Relaxed structures: Ba4MnTaO8

One point defect at a time was put into Ba4MnTaO8: O vacancy (next to 1 Mn and 1 Ta); Ba vacancy (site 1 of 2); H interstitial. The perfect cell has 28 atoms. Its lattice was held, and the atoms relaxed.

Ba4MnTaO8 (Cmmm), spin-polarized, relaxed in r2SCAN (VASP):
{"group": "Cmmm", "cell": {"a": 5.818, "b": 13.138, "c": 5.806}, "sites": [["Ba", "4i", 0, 0.3541, 0], ["Ba", "4j", 0, 0.143, 0.5], ["Mn", "2a", 0, 0, 0], ["O", "4i", 0, 0.1474, 0], ["O", "4j", 0, 0.3461, 0.5], ["O", "8o", 0.2413, 0.5, 0.2576], ["Ta", "2c", 0, 0.5, 0.5]]}

Ba4MnTaO8 (Cmmm), spin-polarized, relaxed in PBEsol (VASP):
{"group": "Cmmm", "cell": {"a": 5.78, "b": 12.994, "c": 5.763}, "sites": [["Ba", "4i", 0, 0.3541, 0], ["Ba", "4j", 0, 0.1426, 0.5], ["Mn", "2a", 0, 0, 0], ["O", "4i", 0, 0.1481, 0], ["O", "4j", 0, 0.3447, 0.5], ["O", "8o", 0.2422, 0.5, 0.2563], ["Ta", "2c", 0, 0.5, 0.5]]}

A neutral O vacancy (next to 1 Mn and 1 Ta) in Ba4MnTaO8 (Cmmm), 28-atom cell, spin-polarized, relaxed in r2SCAN (VASP):
27
Lattice="-2.9092 -6.5689 0 -5.8183 0 -5.8058 5.8183 0 -5.8058" pbc="T T T"
Mn -2.852 -6.555 -11.559
O -4.372 -6.559 -10.109
O -0.115 -4.605 -8.818
Ta -5.81 -6.558 -8.694
Ba -2.915 -4.669 -8.677
O -2.934 -2.006 -8.729
Ba -0.022 -1.915 -8.691
O 1.449 -0.017 -7.428
O -7.234 -6.552 -7.271
O -4.425 -6.568 -7.319
Ba -0.036 -4.653 -5.775
Ba -5.775 -4.607 -5.808
O -2.882 -4.503 -5.775
O 0.055 -2.098 -5.774
Ba 2.886 -1.953 -5.758
Ba -2.888 -1.925 -5.815
Mn 0.008 -0.014 -5.808
O 2.992 -4.588 -5.735
O -5.75 -1.946 -5.734
O -1.4 -6.567 -4.29
O -1.606 -0.007 -4.341
Ba -2.881 -4.667 -2.954
O -3.015 -1.996 -2.998
O -0.026 -4.535 -2.912
Ba 0.042 -1.888 -2.933
Ta -2.846 -0.011 -2.835
O -1.512 -0.001 -1.508

A neutral O vacancy (next to 1 Mn and 1 Ta) in Ba4MnTaO8 (Cmmm), 28-atom cell, spin-polarized, relaxed in PBEsol (VASP):
27
Lattice="-2.8902 -6.4969 0 -5.7803 0 -5.7629 5.7803 0 -5.7629" pbc="T T T"
O -4.335 -6.484 -10.042
O -0.129 -4.541 -8.767
O -2.922 -1.998 -8.671
Ta -5.771 -6.484 -8.629
Ba -2.893 -4.627 -8.622
Ba -0.022 -1.886 -8.638
O 1.427 -0.02 -7.367
O -4.384 -6.496 -7.251
O 4.281 -0.003 -7.254
O -7.189 -6.479 -7.203
Ba -5.744 -4.563 -5.763
Ba -2.875 -1.906 -5.773
Mn 0.013 -0.013 -5.759
Mn -8.598 -6.481 -5.697
Ba -0.032 -4.603 -5.732
O -2.852 -4.481 -5.725
O 2.982 -4.535 -5.684
O 0.057 -2.052 -5.722
O -5.698 -1.921 -5.68
Ba 2.87 -1.923 -5.713
O -1.402 -6.494 -4.273
O -1.597 -0.01 -4.326
O -3.012 -1.993 -2.993
Ba -2.863 -4.627 -2.928
O -0.034 -4.466 -2.899
Ba 0.044 -1.855 -2.907
Ta -2.833 -0.014 -2.819

A neutral Ba vacancy (site 1 of 2) in Ba4MnTaO8 (Cmmm), 28-atom cell, spin-polarized, relaxed in r2SCAN (VASP):
27
Lattice="-2.9092 -6.5689 0 -5.8183 0 -5.8058 5.8183 0 -5.8058" pbc="T T T"
O -1.458 -6.559 -10.075
O -2.902 -1.961 -8.915
O 0.004 -4.603 -8.673
Ba -0.002 -1.903 -8.721
Ba -2.91 -4.632 -8.639
Ta -2.916 -0.05 -8.582
O -1.457 -0.032 -7.341
O -1.5 -6.547 -7.207
O 1.503 -6.493 -7.201
Mn 2.788 -6.558 -5.806
O -2.982 -4.793 -5.806
O 2.98 -4.663 -5.806
Ba -5.747 -4.64 -5.806
Ba -0.074 -4.599 -5.806
O -5.969 -1.873 -5.806
O 0.16 -1.939 -5.806
Ba 2.918 -1.927 -5.806
Mn 0.111 -0.061 -5.806
O -1.5 -6.547 -4.404
O 1.503 -6.493 -4.411
O -1.457 -0.032 -4.271
Ba -2.91 -4.632 -2.973
Ta -2.916 -0.05 -3.03
O 0.004 -4.603 -2.939
Ba -0.002 -1.903 -2.89
O -2.902 -1.961 -2.697
O -1.458 -6.559 -1.536

A neutral H interstitial in Ba4MnTaO8 (Cmmm), 28-atom cell, spin-polarized, relaxed in r2SCAN (VASP):
29
Lattice="-2.9092 -6.5689 0 -5.8183 0 -5.8058 5.8183 0 -5.8058" pbc="T T T"
H -0.507 -1.597 -11.096
O -1.457 -0.14 -10.13
Ba -2.895 -4.65 -8.736
O 0.029 -4.528 -8.697
O -2.924 -2.017 -8.653
Ta -2.878 -0.008 -8.727
Ba 0.043 -1.877 -8.585
O -4.385 -6.552 -7.313
O -1.407 -6.524 -7.311
Mn 2.952 -6.261 -5.851
Mn -2.908 -6.529 -5.797
Ba -5.785 -4.754 -5.813
O -2.901 -4.605 -5.794
Ba 0.016 -4.627 -5.801
O 2.831 -4.291 -5.803
O -5.782 -2.238 -5.776
Ba -2.905 -1.904 -5.795
O -0.018 -1.904 -5.801
Ba 2.801 -1.841 -5.834
O -7.201 -6.558 -4.311
O -4.388 -6.551 -4.308
O -1.394 -6.544 -4.31
O 0.076 -4.555 -2.971
Ta -5.803 -6.539 -2.901
Ba -2.887 -4.645 -2.92
O -2.908 -1.997 -2.92
Ba 0.009 -1.857 -2.903
O -1.374 -6.546 -1.525
O -1.489 -0.004 -1.512

A neutral H interstitial in Ba4MnTaO8 (Cmmm), 28-atom cell, spin-polarized, relaxed in PBEsol (VASP):
29
Lattice="-2.8902 -6.4969 0 -5.7803 0 -5.7629 5.7803 0 -5.7629" pbc="T T T"
H -0.471 -1.534 -11.039
O -1.436 -0.148 -10.065
Ba -2.878 -4.606 -8.666
Ta -2.858 -0.008 -8.663
O 0.032 -4.465 -8.631
O -2.91 -2.013 -8.582
Ba 0.042 -1.856 -8.531
O -4.35 -6.481 -7.254
O -1.403 -6.452 -7.25
Mn -2.889 -6.462 -5.755
Mn 2.931 -6.149 -5.811
Ba -5.736 -4.715 -5.766
Ba 0.01 -4.569 -5.758
O 2.782 -4.232 -5.752
Ba -2.896 -1.885 -5.754
O -0.017 -1.892 -5.76
Ba 2.792 -1.81 -5.789
O -2.884 -4.549 -5.748
O -5.747 -2.255 -5.727
O -7.165 -6.492 -4.289
O -4.353 -6.486 -4.279
O -1.389 -6.474 -4.284
O 0.08 -4.489 -2.954
Ta -5.766 -6.47 -2.878
Ba -2.871 -4.601 -2.908
O -2.892 -1.996 -2.897
Ba 0.012 -1.834 -2.873
O -1.376 -6.472 -1.503
O -1.469 -0.013 -1.487
